Relaxed structures: Ia-3 Ho2O3(100) on P63mc GaN(11-20)

1 cell of Ho2O3(100) on 4 of GaN(11-20), with [010] along [0001]; the film is strained by +5.0% and −1.3% in the plane and −1.9% along its normal. The learned potential PET-MAD placed the film on the substrate, for up to three pairs of terminations. DFT then relaxed up to 6 Å on each side of the interface, with the rest of the substrate held and the rest of the film rigid, and the same atoms of each slab alone.

The strained slab of Ia-3 Ho2O3(100) alone (64 Ho and 96 O atoms), relaxed in r2SCAN+rVV10:
160
Lattice="10.3655 0 0 0 11.0241 0 0 0 36" pbc="T T F"
O 6.446 5.077 6.622
Ho 0.145 1.638 7.81
Ho 5.127 6.153 7.828
Ho 7.56 4.081 8.068
Ho 2.625 9.437 8.318
O 4.275 8.061 8.584
O 0.865 10.891 8.593
O 6.217 2.623 8.908
O 1.415 2.704 8.907
O 9.222 5.299 8.891
O 9.006 2.351 8.975
O 3.725 5.139 8.971
O 7.223 10.127 9.306
O 6.467 5.489 9.388
O 1.455 8.228 9.499
O 3.68 10.741 9.492
Ho 7.362 1.109 10.118
Ho 10.358 3.996 10.21
Ho 5.377 9.406 10.155
Ho 2.316 1.235 10.324
Ho 5.114 3.877 10.275
Ho 8.134 6.577 10.323
Ho 2.879 6.673 10.305
Ho 10.318 9.648 10.316
O 1.278 5.477 11.243
O 9.035 0.117 11.324
O 3.81 2.409 11.307
O 6.543 7.852 11.298
O 6.644 2.823 11.646
O 8.879 5.073 11.649
O 9.346 8.077 11.55
O 3.724 8.308 11.592
O 1.417 10.623 11.58
O 1 2.545 11.716
O 6.146 10.897 11.731
O 4.09 5.381 11.787
Ho 2.562 3.96 12.537
Ho 7.73 9.509 12.46
Ho 5.161 7.065 12.844
Ho 10.342 0.908 12.886
Ho 5.195 1.55 12.855
Ho 10.359 6.377 12.866
Ho 2.61 9.468 13.145
Ho 7.726 3.943 13.2
O 9.328 2.544 13.96
O 6.177 5.408 13.96
O 0.991 8.054 13.959
O 4.146 10.919 13.958
O 3.673 2.852 14.087
O 1.466 5.098 14.087
O 6.645 8.368 14.085
O 8.858 10.608 14.085
O 6.492 2.452 14.449
O 9.011 5.499 14.449
O 3.828 7.968 14.446
O 1.309 11.005 14.446
Ho 2.894 1.213 15.425
Ho 8.079 1.214 15.429
Ho 5.16 3.975 15.426
Ho 10.343 3.977 15.428
Ho 2.243 6.736 15.426
Ho 7.424 6.737 15.429
Ho 5.16 9.487 15.428
Ho 10.341 9.486 15.427
O 1.311 2.453 16.408
O 3.826 5.498 16.406
O 9.01 7.966 16.409
O 6.493 11.008 16.409
O 8.858 2.853 16.767
O 6.645 5.097 16.768
O 1.461 8.367 16.769
O 3.676 10.609 16.77
O 4.146 2.544 16.895
O 0.993 5.407 16.895
O 6.173 8.054 16.895
O 9.329 10.921 16.896
Ho 2.569 3.976 17.658
Ho 7.751 9.486 17.663
Ho 5.158 0.872 18.004
Ho 10.347 1.567 18.002
Ho 5.155 6.384 18.002
Ho 10.347 7.077 18.003
Ho 7.75 3.974 18.342
Ho 2.568 9.488 18.346
O 6.173 2.542 19.11
O 9.329 5.407 19.109
O 4.145 8.056 19.11
O 0.995 10.92 19.111
O 1.463 2.856 19.236
O 3.675 5.096 19.236
O 8.856 8.364 19.238
O 6.649 10.61 19.238
O 9.011 2.456 19.596
O 6.492 5.493 19.596
O 1.309 7.964 19.6
O 3.828 11.011 19.599
Ho 2.241 1.225 20.58
Ho 7.426 1.224 20.577
Ho 5.158 3.974 20.578
Ho 10.342 3.975 20.578
Ho 2.896 6.726 20.58
Ho 8.077 6.725 20.576
Ho 5.16 9.489 20.578
Ho 10.343 9.488 20.577
O 3.827 2.454 21.559
O 1.31 5.496 21.56
O 6.494 7.965 21.558
O 9.009 11.01 21.557
O 6.644 2.855 21.92
O 8.859 5.097 21.92
O 3.675 8.365 21.918
O 1.462 10.609 21.919
O 0.99 2.542 22.046
O 4.147 5.408 22.047
O 9.329 8.056 22.046
O 6.176 10.919 22.046
Ho 2.568 3.974 22.814
Ho 7.752 9.488 22.809
Ho 10.293 0.891 23.174
Ho 5.162 1.516 23.164
Ho 10.355 6.396 23.188
Ho 5.154 7.069 23.18
Ho 2.574 9.496 23.486
Ho 7.78 3.948 23.568
O 9.373 2.568 24.329
O 1.041 8.082 24.257
O 1.432 5.139 24.442
O 6.625 8.371 24.401
O 8.838 10.636 24.39
O 4.143 10.905 24.355
O 3.721 2.837 24.477
O 6.15 5.38 24.501
O 1.318 0.026 24.725
O 6.474 2.311 24.717
O 8.963 5.606 24.74
O 3.86 7.97 24.787
Ho 2.787 1.205 25.745
Ho 5.213 3.816 25.78
Ho 2.275 6.766 25.752
Ho 7.379 6.867 25.764
Ho 0.018 9.567 25.78
Ho 8.144 1.32 25.949
Ho 10.123 4.063 25.928
Ho 5.119 9.449 25.878
O 3.718 5.255 26.613
O 1.433 2.699 26.653
O 8.213 3.379 26.74
O 9.051 7.954 26.705
O 6.507 0.068 27.141
O 1.447 8.322 27.089
O 6.271 8.149 27.19
O 3.691 10.763 27.2
O 9.301 10.839 27.159
O 0.854 5.405 27.537
O 4.322 2.629 27.582
Ho 2.529 4.032 27.807
Ho 7.94 9.375 28.025
Ho 4.992 0.796 28.304
Ho 0.056 7.341 28.302
O 9.067 8.398 29.495
